Relaxed structures from a DFT study of these cases:
- a 2-atom Ta cluster on hydroxylated α-Al2O3(0001), with 15.3 bridging OH per nm²
- a single Ta adatom on hydroxylated α-Al2O3(0001), with 15.3 bridging OH per nm²
- a 3-atom Ta cluster on hydroxylated α-Al2O3(0001), with 15.3 bridging OH per nm²
- a 4-atom Ta cluster on hydroxylated α-Al2O3(0001), with 15.3 bridging OH per nm²
- a 5-atom Ta cluster on hydroxylated α-Al2O3(0001), with 15.3 bridging OH per nm²
- a 6-atom Ta cluster on hydroxylated α-Al2O3(0001), with 15.3 bridging OH per nm²

They can include metastable forms and reference structures, such as a clean host or a free molecule. Learned potentials proposed many of the starting structures, and made any amorphous part.

A slab (Al49H21O84Ta6), relaxed in r2SCAN+rVV10 with the first 35 atoms held:
160
Lattice="12.5758 0 0 -6.2879 10.891 0 0 0 26" pbc="T T F"
Al 0.001 0 2
Al 8.085 1.556 2
Al 3.594 3.112 2
Al -0.897 4.668 2
Al 7.187 6.224 2
Al 2.696 7.78 2
Al -1.796 9.336 2
O 11.002 0.59 2.137
O 1.299 1.069 2.137
O 3.871 1.453 2.137
O 6.511 2.146 2.137
O 9.383 2.625 2.137
O -0.621 3.009 2.137
O 2.019 3.702 2.137
O 4.892 4.181 2.137
O 7.464 4.565 2.137
O -2.472 5.258 2.137
O 0.401 5.737 2.137
O 2.972 6.121 2.137
O 5.612 6.814 2.137
O -4.091 7.293 2.137
O -1.519 7.677 2.137
O 1.121 8.369 2.137
O 3.994 8.848 2.137
O 6.565 9.233 2.137
O -3.37 9.925 2.137
O -0.498 10.404 2.137
O 2.074 10.788 2.137
Al 5.39 1.038 3.002
Al 0.899 2.594 3.002
Al 8.984 4.149 3.002
Al 4.492 5.705 3.002
Al 0.001 7.261 3.002
Al -4.49 8.817 3.002
Al 3.594 10.373 3.002
Al 2.697 0.519 3.282
Al 10.783 2.076 3.275
Al 6.287 3.633 3.279
Al 1.797 5.187 3.282
Al -2.693 6.744 3.282
Al 5.391 8.296 3.281
Al 0.897 9.851 3.28
O 4.275 0.066 4.281
O 6.784 0.562 4.273
O 9.601 0.93 4.274
O -0.213 1.617 4.279
O 2.298 2.114 4.282
O 5.105 2.49 4.281
O 7.867 3.179 4.27
O 10.382 3.669 4.274
O 0.616 4.044 4.276
O 3.377 4.734 4.282
O 5.89 5.227 4.282
O 8.694 5.599 4.28
O -1.111 6.292 4.277
O 1.399 6.784 4.283
O 4.208 7.156 4.281
O 6.97 7.845 4.284
O -3.092 8.337 4.282
O -0.282 8.713 4.281
O 2.48 9.397 4.279
O 4.992 9.893 4.278
O -4.774 10.268 4.281
Al 8.083 1.556 5.12
Al -0.895 4.672 5.149
Al -6.283 10.886 5.146
Al 3.595 3.114 5.159
Al 7.182 6.224 5.162
Al 2.695 7.774 5.159
Al -1.794 9.335 5.159
Al 5.382 1.039 5.615
Al 0.91 2.595 5.61
Al 8.979 4.162 5.603
Al 4.487 5.71 5.616
Al 0 7.261 5.622
Al -4.489 8.811 5.619
Al 3.589 10.36 5.597
O 8.341 0.112 6.431
O 9.182 2.513 6.438
O -0.615 3.221 6.446
O -2.279 5.151 6.442
O 11.198 0.474 6.459
O 1.111 0.969 6.485
O 3.87 1.68 6.47
O 6.696 2.057 6.463
O 2.207 3.591 6.47
O 4.701 4.078 6.469
O 7.46 4.768 6.478
O 0.217 5.625 6.469
O 2.971 6.347 6.473
O 5.797 6.696 6.477
O 8.298 7.174 6.47
O -1.517 7.9 6.473
O 1.306 8.261 6.483
O 3.812 8.743 6.469
O 6.564 9.455 6.469
O -3.189 9.814 6.47
O -0.688 10.3 6.463
Al 10.782 2.087 7.309
Al 2.71 0.521 7.413
Al 6.262 3.638 7.386
Al 1.795 5.181 7.41
Al -2.689 6.732 7.405
Al 5.391 8.296 7.407
Al 0.875 9.851 7.408
Al 0.016 0.006 7.714
Al 8.059 1.548 7.657
Al 3.57 3.13 7.739
Al -0.921 4.678 7.724
Al 7.174 6.242 7.745
Al 2.683 7.792 7.732
Al -1.829 9.346 7.734
H 9.669 0.042 8.388
O 9.64 1.021 8.491
O 10.491 3.523 8.493
O 6.939 0.468 8.567
O 2.445 2.004 8.616
O 5.131 2.667 8.573
H 8.475 3.728 8.554
O 0.614 4.19 8.561
O 3.17 4.653 8.631
O 6.064 5.089 8.611
O 8.717 5.748 8.554
O -1.327 6.189 8.629
O 1.55 6.666 8.619
O 4.22 7.344 8.591
O 6.758 7.769 8.625
O -2.961 8.215 8.598
O -0.294 8.905 8.609
O 2.317 9.363 8.552
O 5.158 9.823 8.638
O -4.754 10.444 8.578
O -2.214 10.876 8.625
H 4.833 0.592 8.66
O -0.462 1.511 8.685
O 7.767 3.058 8.697
H 3.917 5.273 8.669
H -0.575 6.801 8.695
H 7.521 8.371 8.673
H 0.259 2.165 8.772
H 7.16 0.393 9.525
H 2.778 1.746 9.48
H 5.27 2.853 9.505
H 10.539 3.399 9.483
H 0.738 4.349 9.497
H 6.343 4.879 9.507
H 8.924 5.785 9.493
H 1.899 6.374 9.465
H 4.381 7.6 9.501
H -2.658 7.947 9.469
H -0.209 9.254 9.501
H 2.289 9.512 9.511
H 5.504 9.534 9.492
H -4.614 10.647 9.505
Ta 10.626 1.202 10.496
Ta 8.418 2.444 10.849
Ta 8.015 0.254 12.175
Ta 10.351 3.443 12.239
Ta 10.199 1.049 13.04
Ta 8.093 2.591 13.411

A slab (Al49H21O84Ta6, net moment 2 μB), relaxed in r2SCAN+rVV10 with the first 35 atoms held:
160
Lattice="12.5758 0 0 -6.2879 10.891 0 0 0 26" pbc="T T F"
Al 0.001 0 2
Al 8.085 1.556 2
Al 3.594 3.112 2
Al -0.897 4.668 2
Al 7.187 6.224 2
Al 2.696 7.78 2
Al -1.796 9.336 2
O 11.002 0.59 2.137
O 1.299 1.069 2.137
O 3.871 1.453 2.137
O 6.511 2.146 2.137
O 9.383 2.625 2.137
O -0.621 3.009 2.137
O 2.019 3.702 2.137
O 4.892 4.181 2.137
O 7.464 4.565 2.137
O -2.472 5.258 2.137
O 0.401 5.737 2.137
O 2.972 6.121 2.137
O 5.612 6.814 2.137
O -4.091 7.293 2.137
O -1.519 7.677 2.137
O 1.121 8.369 2.137
O 3.994 8.848 2.137
O 6.565 9.233 2.137
O -3.37 9.925 2.137
O -0.498 10.404 2.137
O 2.074 10.788 2.137
Al 5.39 1.038 3.002
Al 0.899 2.594 3.002
Al 8.984 4.149 3.002
Al 4.492 5.705 3.002
Al 0.001 7.261 3.002
Al -4.49 8.817 3.002
Al 3.594 10.373 3.002
Al 2.698 0.518 3.283
Al 10.779 2.074 3.274
Al 6.288 3.632 3.281
Al 1.801 5.188 3.278
Al -2.696 6.746 3.279
Al 5.389 8.296 3.283
Al 0.898 9.852 3.284
O 4.279 0.062 4.286
O 6.793 0.555 4.286
O 9.595 0.928 4.279
O -0.215 1.617 4.277
O 2.3 2.111 4.277
O 5.112 2.483 4.281
O 7.865 3.179 4.272
O 10.379 3.676 4.267
O 0.62 4.046 4.263
O 3.383 4.73 4.279
O 5.889 5.23 4.274
O 8.694 5.604 4.276
O -1.113 6.296 4.269
O 1.4 6.783 4.276
O 4.205 7.156 4.28
O 6.967 7.851 4.284
O -3.092 8.341 4.283
O -0.286 8.711 4.287
O 2.479 9.397 4.286
O 4.99 9.895 4.283
O -4.775 10.268 4.285
Al 8.081 1.561 5.149
Al -0.894 4.676 5.115
Al -6.285 10.888 5.149
Al 3.606 3.107 5.156
Al 7.178 6.226 5.157
Al 2.696 7.77 5.16
Al -1.798 9.335 5.168
Al 5.394 1.03 5.628
Al 0.92 2.595 5.595
Al 8.967 4.171 5.598
Al 4.493 5.696 5.617
Al -0.001 7.268 5.613
Al -4.498 8.821 5.621
Al 3.584 10.355 5.605
O 9.185 2.512 6.42
O -0.619 3.238 6.401
O 2.22 3.585 6.446
O -2.277 5.179 6.442
O 0.22 5.633 6.448
O 8.382 0.104 6.497
O 11.174 0.486 6.47
O 1.101 0.97 6.476
O 3.872 1.667 6.47
O 6.708 2.023 6.484
O 4.722 4.066 6.471
O 7.454 4.788 6.457
O 2.968 6.329 6.465
O 5.794 6.701 6.467
O 8.289 7.19 6.463
O -1.518 7.889 6.487
O 1.308 8.248 6.474
O 3.803 8.737 6.479
O 6.548 9.472 6.482
O -3.19 9.812 6.48
O -0.675 10.29 6.486
Al 10.771 2.111 7.256
Al 2.699 0.513 7.417
Al 6.302 3.626 7.42
Al 1.811 5.154 7.409
Al -2.713 6.755 7.396
Al 5.382 8.293 7.392
Al 0.91 9.828 7.425
Al -0.022 0.051 7.724
Al 8.086 1.536 7.728
Al 3.584 3.119 7.724
Al -0.872 4.695 7.653
Al 7.171 6.244 7.734
Al 2.656 7.736 7.737
Al -1.809 9.352 7.753
O 10.475 3.589 8.44
H 9.585 4.002 8.436
O 0.621 4.164 8.495
O 8.732 5.77 8.537
O 6.993 0.411 8.637
O -0.452 1.638 8.608
O 2.426 2.006 8.58
H 0.327 2.234 8.614
O 5.114 2.648 8.588
O 7.719 3.08 8.554
O 3.182 4.634 8.616
O 6.056 5.11 8.623
O 1.513 6.621 8.588
O 4.221 7.338 8.564
O 6.74 7.786 8.612
O -2.953 8.216 8.589
O -0.272 8.864 8.587
O 5.063 9.871 8.626
O -4.806 10.462 8.598
O -2.231 10.868 8.641
H 4.788 0.614 8.696
O 9.673 1.261 8.663
H 3.93 5.25 8.656
O -1.282 6.158 8.71
H -0.521 6.776 8.692
H 7.494 8.397 8.664
O 2.256 9.236 8.668
H 10.043 0.376 8.802
H 3.104 9.686 8.752
H 7.334 0.183 9.507
H 2.663 1.814 9.489
H 5.221 2.908 9.504
H 7.908 3.229 9.499
H 0.648 4.254 9.473
H 6.376 4.941 9.515
H 8.868 5.797 9.51
H 1.705 6.353 9.493
H 4.404 7.452 9.496
H -2.8 7.975 9.507
H -0.109 9.077 9.507
H 5.387 9.629 9.501
H -4.649 10.69 9.516
Ta 10.754 2.604 10.423
Ta -1.462 5.288 10.989
Ta 9.304 3.986 12.185
Ta -0.189 3.552 12.313
Ta 10.571 1.964 13.105
Ta -1.659 4.749 13.903

A slab (Al49H21O84Ta6), relaxed in r2SCAN+rVV10 with the first 35 atoms held:
160
Lattice="12.5758 0 0 -6.2879 10.891 0 0 0 26" pbc="T T F"
Al 0.001 0 2
Al 8.085 1.556 2
Al 3.594 3.112 2
Al -0.897 4.668 2
Al 7.187 6.224 2
Al 2.696 7.78 2
Al -1.796 9.336 2
O 11.002 0.59 2.137
O 1.299 1.069 2.137
O 3.871 1.453 2.137
O 6.511 2.146 2.137
O 9.383 2.625 2.137
O -0.621 3.009 2.137
O 2.019 3.702 2.137
O 4.892 4.181 2.137
O 7.464 4.565 2.137
O -2.472 5.258 2.137
O 0.401 5.737 2.137
O 2.972 6.121 2.137
O 5.612 6.814 2.137
O -4.091 7.293 2.137
O -1.519 7.677 2.137
O 1.121 8.369 2.137
O 3.994 8.848 2.137
O 6.565 9.233 2.137
O -3.37 9.925 2.137
O -0.498 10.404 2.137
O 2.074 10.788 2.137
Al 5.39 1.038 3.002
Al 0.899 2.594 3.002
Al 8.984 4.149 3.002
Al 4.492 5.705 3.002
Al 0.001 7.261 3.002
Al -4.49 8.817 3.002
Al 3.594 10.373 3.002
Al 2.696 0.521 3.283
Al 10.779 2.074 3.282
Al 6.287 3.629 3.281
Al 1.798 5.186 3.282
Al -2.692 6.743 3.275
Al 5.388 8.299 3.279
Al 0.9 9.856 3.281
O 4.275 0.067 4.281
O 6.79 0.563 4.281
O 9.598 0.934 4.278
O -0.214 1.621 4.285
O 2.297 2.111 4.283
O 5.106 2.488 4.282
O 7.869 3.177 4.281
O 10.381 3.67 4.275
O 0.616 4.043 4.279
O 3.376 4.731 4.282
O 5.886 5.226 4.274
O 8.699 5.604 4.275
O -1.109 6.287 4.276
O 1.4 6.782 4.279
O 4.207 7.155 4.279
O 6.969 7.846 4.273
O -3.092 8.339 4.277
O -0.281 8.713 4.273
O 2.48 9.403 4.278
O 4.993 9.894 4.279
O -4.779 10.266 4.285
Al -0.893 4.662 5.145
Al 7.178 6.222 5.127
Al -1.79 9.34 5.142
Al 12.568 0 5.158
Al 8.088 1.556 5.159
Al 3.594 3.109 5.161
Al 2.698 7.782 5.154
Al 5.396 1.045 5.621
Al 0.897 2.584 5.623
Al 8.978 4.139 5.607
Al 4.48 5.701 5.618
Al 0.018 7.259 5.603
Al -4.499 8.833 5.599
Al 3.59 10.381 5.613
O 7.456 4.79 6.447
O -2.276 5.155 6.438
O -1.505 7.898 6.444
O 8.364 0.128 6.467
O 11.189 0.477 6.468
O 1.119 0.941 6.477
O 3.875 1.672 6.474
O 6.695 2.045 6.483
O 9.196 2.519 6.468
O -0.625 3.231 6.468
O 2.2 3.582 6.474
O 4.701 4.074 6.468
O 0.215 5.633 6.476
O 2.965 6.343 6.467
O 5.797 6.713 6.46
O 8.287 7.206 6.454
O 1.308 8.261 6.462
O 3.796 8.742 6.456
O 6.555 9.432 6.479
O -3.177 9.803 6.47
O -0.667 10.296 6.46
Al -2.686 6.755 7.278
Al 2.712 0.503 7.4
Al 10.782 2.079 7.422
Al 6.268 3.637 7.418
Al 1.805 5.18 7.414
Al 5.336 8.286 7.379
Al 0.923 9.862 7.406
Al 12.555 0.012 7.729
Al 8.074 1.581 7.735
Al 3.558 3.117 7.739
Al -0.894 4.682 7.716
Al 7.18 6.221 7.675
Al 2.652 7.791 7.731
Al -1.751 9.354 7.712
O 8.775 5.817 8.524
O 6.944 0.451 8.613
O 9.611 1.117 8.584
O -0.423 1.526 8.625
O 2.429 1.963 8.601
O 5.092 2.689 8.62
O 7.697 3.139 8.573
O -2.064 3.606 8.565
O 0.622 4.217 8.577
O 3.161 4.644 8.627
H 8.913 4.849 8.584
O 6.06 5.142 8.586
O -1.329 6.231 8.633
O 1.521 6.669 8.602
O 4.197 7.322 8.569
O -2.844 8.176 8.611
H 7.297 8.561 8.594
O -0.239 8.873 8.553
O 2.288 9.325 8.619
O 5.141 9.763 8.593
H 3.049 9.927 8.648
O -4.761 10.337 8.577
O -2.22 10.845 8.617
H 4.807 0.578 8.714
H 0.316 2.152 8.694
H 3.914 5.257 8.675
H -0.553 6.828 8.672
O 6.766 7.741 8.67
H -3.602 8.72 8.873
H 7.276 0.153 9.464
H 9.815 1.323 9.497
H 2.733 1.711 9.476
H 5.165 3.038 9.514
H 7.503 3.198 9.518
H -1.979 3.516 9.52
H 0.756 4.413 9.506
H 6.299 5.05 9.542
H 1.818 6.435 9.485
H 4.33 7.535 9.497
H -0.153 9.014 9.498
H 5.37 9.589 9.513
H -4.671 10.511 9.528
Ta -2.811 6.707 10.453
Ta 7.301 7.247 10.886
Ta 7.947 5.002 12.035
Ta -3.835 8.896 12.202
Ta -3.119 6.687 13.057
Ta 6.937 7.151 13.421

A slab (Al49H21O84Ta6), relaxed in r2SCAN+rVV10 with the first 35 atoms held:
160
Lattice="12.5758 0 0 -6.2879 10.891 0 0 0 26" pbc="T T F"
Al 0.001 0 2
Al 8.085 1.556 2
Al 3.594 3.112 2
Al -0.897 4.668 2
Al 7.187 6.224 2
Al 2.696 7.78 2
Al -1.796 9.336 2
O 11.002 0.59 2.137
O 1.299 1.069 2.137
O 3.871 1.453 2.137
O 6.511 2.146 2.137
O 9.383 2.625 2.137
O -0.621 3.009 2.137
O 2.019 3.702 2.137
O 4.892 4.181 2.137
O 7.464 4.565 2.137
O -2.472 5.258 2.137
O 0.401 5.737 2.137
O 2.972 6.121 2.137
O 5.612 6.814 2.137
O -4.091 7.293 2.137
O -1.519 7.677 2.137
O 1.121 8.369 2.137
O 3.994 8.848 2.137
O 6.565 9.233 2.137
O -3.37 9.925 2.137
O -0.498 10.404 2.137
O 2.074 10.788 2.137
Al 5.39 1.038 3.002
Al 0.899 2.594 3.002
Al 8.984 4.149 3.002
Al 4.492 5.705 3.002
Al 0.001 7.261 3.002
Al -4.49 8.817 3.002
Al 3.594 10.373 3.002
Al 2.694 0.52 3.284
Al 10.781 2.075 3.284
Al 6.289 3.631 3.282
Al 1.796 5.185 3.281
Al -2.695 6.741 3.281
Al 5.394 8.3 3.28
Al 0.898 9.856 3.278
O 4.277 0.066 4.282
O 6.789 0.558 4.282
O 9.595 0.93 4.28
O -0.213 1.621 4.279
O 2.298 2.12 4.282
O 5.105 2.488 4.284
O 7.868 3.174 4.282
O 10.381 3.669 4.275
O 0.615 4.047 4.28
O 3.378 4.73 4.278
O 5.889 5.223 4.276
O 8.697 5.598 4.276
O -1.116 6.291 4.279
O 1.396 6.789 4.276
O 4.209 7.155 4.269
O 6.975 7.844 4.276
O -3.088 8.337 4.278
O -0.285 8.713 4.282
O 2.475 9.402 4.273
O 4.994 9.895 4.276
O -4.773 10.268 4.278
Al -0.903 4.665 5.15
Al 2.7 7.784 5.121
Al -1.798 9.334 5.144
Al 0.006 0.001 5.158
Al 8.086 1.555 5.157
Al 3.593 3.113 5.156
Al 7.189 6.22 5.152
Al 5.385 1.043 5.614
Al 0.898 2.595 5.621
Al 8.976 4.144 5.617
Al 4.498 5.701 5.603
Al -0.004 7.263 5.611
Al -4.494 8.812 5.612
Al 3.602 10.377 5.609
O 2.956 6.328 6.431
O 5.806 6.704 6.441
O 3.8 8.74 6.446
O 8.37 0.109 6.472
O 11.192 0.476 6.465
O 1.117 0.963 6.47
O 3.863 1.674 6.47
O 6.696 2.025 6.474
O 9.198 2.51 6.468
O -0.623 3.227 6.462
O 2.202 3.605 6.489
O 4.696 4.075 6.48
O 7.456 4.782 6.466
O -2.293 5.136 6.461
O 0.203 5.637 6.457
O 8.307 7.183 6.463
O -1.509 7.899 6.483
O 1.296 8.275 6.482
O 6.567 9.457 6.461
O -3.184 9.807 6.464
O -0.683 10.295 6.474
Al 2.691 0.51 7.404
Al 10.786 2.06 7.402
Al 6.292 3.621 7.408
Al 1.76 5.215 7.393
Al -2.699 6.722 7.399
Al 5.41 8.3 7.388
Al 0.903 9.878 7.358
Al 12.554 0.013 7.738
Al 8.08 1.585 7.737
Al 3.563 3.115 7.725
Al -0.923 4.657 7.717
Al 7.161 6.241 7.721
Al 2.716 7.747 7.652
Al -1.829 9.335 7.703
H 4.062 5.218 8.519
O 4.255 7.307 8.478
O 6.965 0.431 8.601
H 4.798 0.626 8.634
O 9.609 1.082 8.569
O -0.42 1.534 8.627
O 2.438 2.005 8.608
O 5.103 2.652 8.574
O 7.652 3.095 8.63
O 10.529 3.536 8.604
O 0.631 4.246 8.572
O 6.001 5.121 8.571
O 8.692 5.757 8.567
O -1.354 6.162 8.617
O 1.626 6.692 8.637
O 6.773 7.765 8.612
O -2.922 8.211 8.617
O 5.109 9.777 8.58
O -4.765 10.428 8.567
O -2.207 10.862 8.615
H 0.328 2.151 8.678
H 8.388 3.727 8.681
O 3.239 4.693 8.654
H -0.59 6.739 8.732
H 7.524 8.378 8.658
O -0.27 8.952 8.699
O 2.282 9.241 8.687
H 3.05 9.841 8.794
H -0.42 9.586 9.425
H 7.262 0.223 9.496
H 9.785 1.283 9.489
H 2.73 1.785 9.496
H 5.267 2.864 9.494
H -1.688 3.284 9.459
H 0.676 4.519 9.519
H 6.206 4.951 9.494
H 8.85 6 9.479
H 4.312 7.424 9.451
H -2.543 7.954 9.463
H 5.343 9.506 9.473
H -4.6 10.629 9.488
Ta 1.266 8.059 10.316
Ta 2.529 5.86 10.498
H -0.335 7.277 10.857
Ta 0.42 5.934 12.04
Ta 4.091 7.351 12.005
Ta 1.815 7.898 12.877
Ta 2.786 5.489 13.134

A slab (Al49H21O84Ta6), relaxed in r2SCAN+rVV10 with the first 35 atoms held:
160
Lattice="12.5758 0 0 -6.2879 10.891 0 0 0 26" pbc="T T F"
Al 0.001 0 2
Al 8.085 1.556 2
Al 3.594 3.112 2
Al -0.897 4.668 2
Al 7.187 6.224 2
Al 2.696 7.78 2
Al -1.796 9.336 2
O 11.002 0.59 2.137
O 1.299 1.069 2.137
O 3.871 1.453 2.137
O 6.511 2.146 2.137
O 9.383 2.625 2.137
O -0.621 3.009 2.137
O 2.019 3.702 2.137
O 4.892 4.181 2.137
O 7.464 4.565 2.137
O -2.472 5.258 2.137
O 0.401 5.737 2.137
O 2.972 6.121 2.137
O 5.612 6.814 2.137
O -4.091 7.293 2.137
O -1.519 7.677 2.137
O 1.121 8.369 2.137
O 3.994 8.848 2.137
O 6.565 9.233 2.137
O -3.37 9.925 2.137
O -0.498 10.404 2.137
O 2.074 10.788 2.137
Al 5.39 1.038 3.002
Al 0.899 2.594 3.002
Al 8.984 4.149 3.002
Al 4.492 5.705 3.002
Al 0.001 7.261 3.002
Al -4.49 8.817 3.002
Al 3.594 10.373 3.002
Al 2.696 0.519 3.28
Al 10.781 2.076 3.284
Al 6.29 3.628 3.282
Al 1.794 5.186 3.283
Al -2.691 6.741 3.283
Al 5.392 8.3 3.276
Al 0.897 9.856 3.281
O 4.275 0.065 4.276
O 6.787 0.557 4.279
O 9.59 0.933 4.277
O -0.211 1.628 4.272
O 2.298 2.116 4.278
O 5.105 2.489 4.282
O 7.868 3.178 4.287
O 10.382 3.671 4.287
O 0.617 4.048 4.287
O 3.381 4.732 4.282
O 5.891 5.228 4.284
O 8.701 5.597 4.282
O -1.114 6.287 4.282
O 1.4 6.786 4.282
O 4.211 7.152 4.279
O 6.971 7.835 4.28
O -3.096 8.335 4.283
O -0.285 8.713 4.282
O 2.476 9.403 4.27
O 4.991 9.894 4.271
O -4.773 10.269 4.267
Al 0.004 0.008 5.137
Al 3.589 3.104 5.15
Al 7.198 6.216 5.144
Al 2.695 7.787 5.133
Al 8.081 1.551 5.163
Al -0.897 4.668 5.17
Al -1.799 9.34 5.162
Al 5.382 1.029 5.613
Al 0.898 2.597 5.625
Al 8.991 4.137 5.622
Al 4.484 5.695 5.592
Al -0.005 7.268 5.618
Al -4.477 8.818 5.603
Al 3.592 10.394 5.605
O 11.197 0.51 6.426
O 3.784 8.735 6.433
O 6.571 9.447 6.418
O 8.359 0.1 6.477
O 1.111 0.962 6.468
O 3.86 1.657 6.467
O 6.707 2.014 6.461
O 9.198 2.503 6.474
O -0.619 3.233 6.48
O 2.225 3.596 6.473
O 4.724 4.074 6.469
O 7.454 4.783 6.478
O -2.295 5.151 6.486
O 0.21 5.639 6.469
O 2.97 6.342 6.463
O 5.781 6.702 6.491
O 8.285 7.166 6.48
O -1.527 7.896 6.455
O 1.304 8.288 6.474
O -3.185 9.818 6.464
O -0.703 10.304 6.471
Al 5.384 8.34 7.317
Al 2.675 0.503 7.425
Al 10.781 2.086 7.431
Al 6.311 3.569 7.383
Al 1.79 5.19 7.406
Al -2.674 6.749 7.392
Al 0.861 9.882 7.413
Al 12.543 0.019 7.696
Al 3.617 3.082 7.709
Al 7.154 6.218 7.712
Al 2.649 7.824 7.69
Al -1.793 9.327 7.747
Al 8.111 1.553 7.753
Al -0.855 4.681 7.763
H 4.146 6.366 8.336
H 7.594 8.44 8.444
O 5.074 9.766 8.422
O 7.715 3.128 8.542
O 3.321 4.702 8.549
O -2.968 8.198 8.545
H 3.191 9.896 8.521
O 6.936 0.46 8.59
O 9.625 1.16 8.596
O -0.398 1.54 8.612
O 2.445 2.031 8.598
O 5.137 2.697 8.607
O -2.039 3.597 8.586
O 0.688 4.276 8.619
H 8.824 4.781 8.592
H 5.051 5.069 8.585
O -1.295 6.229 8.585
O 1.56 6.693 8.558
O 4.218 7.309 8.572
O 6.833 7.831 8.595
O -0.239 8.944 8.604
O -4.803 10.43 8.56
O -2.21 10.866 8.619
H 5.327 1.749 8.703
H 0.85 3.321 8.693
O 6.028 5.066 8.653
O 8.651 5.748 8.7
H -0.074 7.992 8.698
O 2.396 9.345 8.7
H 5.061 9.608 9.428
H 7.062 0.183 9.504
H 9.805 0.752 9.462
H -0.683 1.347 9.516
H 2.627 1.85 9.523
H 7.557 3.222 9.497
H 10.592 3.382 9.52
H 3.13 4.699 9.505
H -1.558 6.231 9.516
H 1.633 6.582 9.521
H -3.033 8.022 9.511
H -4.818 10.487 9.528
H -2.475 10.7 9.529
Ta 4.313 7.153 10.744
Ta 6.74 7.878 10.828
Ta 6.087 5.204 10.897
Ta 8.341 5.887 10.893
Ta 2.678 9.149 11.03
Ta 4.852 9.521 11.801

A slab (Al49H21O84Ta6), relaxed in r2SCAN+rVV10 with the first 35 atoms held:
160
Lattice="12.5758 0 0 -6.2879 10.891 0 0 0 26" pbc="T T F"
Al 0.001 0 2
Al 8.085 1.556 2
Al 3.594 3.112 2
Al -0.897 4.668 2
Al 7.187 6.224 2
Al 2.696 7.78 2
Al -1.796 9.336 2
O 11.002 0.59 2.137
O 1.299 1.069 2.137
O 3.871 1.453 2.137
O 6.511 2.146 2.137
O 9.383 2.625 2.137
O -0.621 3.009 2.137
O 2.019 3.702 2.137
O 4.892 4.181 2.137
O 7.464 4.565 2.137
O -2.472 5.258 2.137
O 0.401 5.737 2.137
O 2.972 6.121 2.137
O 5.612 6.814 2.137
O -4.091 7.293 2.137
O -1.519 7.677 2.137
O 1.121 8.369 2.137
O 3.994 8.848 2.137
O 6.565 9.233 2.137
O -3.37 9.925 2.137
O -0.498 10.404 2.137
O 2.074 10.788 2.137
Al 5.39 1.038 3.002
Al 0.899 2.594 3.002
Al 8.984 4.149 3.002
Al 4.492 5.705 3.002
Al 0.001 7.261 3.002
Al -4.49 8.817 3.002
Al 3.594 10.373 3.002
Al 2.697 0.519 3.283
Al 10.783 2.076 3.276
Al 6.287 3.633 3.28
Al 1.798 5.188 3.284
Al -2.694 6.744 3.284
Al 5.391 8.296 3.282
Al 0.897 9.851 3.281
O 4.275 0.066 4.282
O 6.785 0.561 4.273
O 9.601 0.931 4.273
O -0.213 1.618 4.279
O 2.297 2.114 4.283
O 5.105 2.49 4.281
O 7.866 3.179 4.27
O 10.383 3.669 4.275
O 0.616 4.044 4.276
O 3.377 4.734 4.282
O 5.89 5.227 4.282
O 8.693 5.599 4.281
O -1.111 6.292 4.277
O 1.4 6.784 4.283
O 4.208 7.156 4.282
O 6.97 7.846 4.285
O -3.092 8.337 4.282
O -0.282 8.713 4.282
O 2.48 9.397 4.28
O 4.992 9.892 4.278
O -4.774 10.268 4.282
Al 8.082 1.556 5.118
Al -0.895 4.672 5.148
Al -6.283 10.886 5.145
Al 3.595 3.114 5.159
Al 7.182 6.224 5.162
Al 2.696 7.775 5.159
Al -1.794 9.334 5.159
Al 5.381 1.039 5.616
Al 0.91 2.595 5.61
Al 8.979 4.163 5.603
Al 4.487 5.71 5.617
Al 0 7.261 5.623
Al -4.489 8.81 5.621
Al 3.589 10.36 5.599
O 8.342 0.112 6.432
O 9.181 2.513 6.437
O -0.616 3.221 6.447
O -2.279 5.152 6.442
O 11.197 0.475 6.459
O 1.11 0.969 6.487
O 3.869 1.68 6.471
O 6.695 2.056 6.463
O 2.206 3.591 6.47
O 4.701 4.078 6.47
O 7.459 4.768 6.478
O 0.218 5.625 6.469
O 2.97 6.346 6.473
O 5.797 6.697 6.477
O 8.298 7.174 6.471
O -1.517 7.9 6.474
O 1.306 8.263 6.485
O 3.811 8.743 6.469
O 6.563 9.455 6.469
O -3.189 9.814 6.471
O -0.688 10.3 6.465
Al 10.781 2.086 7.308
Al 2.71 0.521 7.415
Al 6.263 3.637 7.389
Al 1.795 5.181 7.409
Al -2.689 6.733 7.405
Al 5.391 8.296 7.407
Al 0.875 9.851 7.41
Al 0.015 0.005 7.715
Al 8.061 1.549 7.654
Al 3.57 3.13 7.739
Al -0.922 4.678 7.725
Al 7.174 6.244 7.745
Al 2.681 7.792 7.734
Al -1.829 9.347 7.735
H 9.677 0.046 8.392
O 9.642 1.025 8.49
O 10.489 3.525 8.492
H 8.462 3.741 8.547
O 6.941 0.471 8.567
O 2.443 2.005 8.616
O 5.129 2.667 8.575
O 0.613 4.189 8.56
O 3.169 4.653 8.631
O 6.061 5.092 8.61
O 8.716 5.747 8.555
O -1.327 6.188 8.63
O 1.547 6.667 8.618
O 4.218 7.341 8.59
O 6.757 7.768 8.626
O -2.961 8.215 8.598
O -0.294 8.907 8.609
O 2.315 9.363 8.555
O 5.152 9.821 8.629
O -4.756 10.443 8.58
O -2.215 10.876 8.627
H 4.829 0.594 8.662
O -0.463 1.511 8.689
O 7.761 3.064 8.69
H 3.915 5.274 8.667
H -0.574 6.799 8.694
H 7.516 8.372 8.676
H 0.258 2.165 8.774
H 7.164 0.398 9.525
H 2.77 1.751 9.483
H 5.264 2.854 9.507
H 10.517 3.416 9.486
H 0.74 4.342 9.498
H 6.332 4.888 9.511
H 8.925 5.775 9.493
H 1.889 6.377 9.467
H 4.386 7.585 9.501
H -2.662 7.947 9.47
H -0.204 9.249 9.503
H 2.289 9.518 9.514
H 5.473 9.546 9.497
H -4.616 10.645 9.506
Ta 10.614 1.242 10.496
Ta 8.398 2.472 10.846
Ta 7.968 0.303 12.179
Ta 10.355 3.46 12.227
Ta 10.166 1.062 13.038
Ta 8.1 2.652 13.408
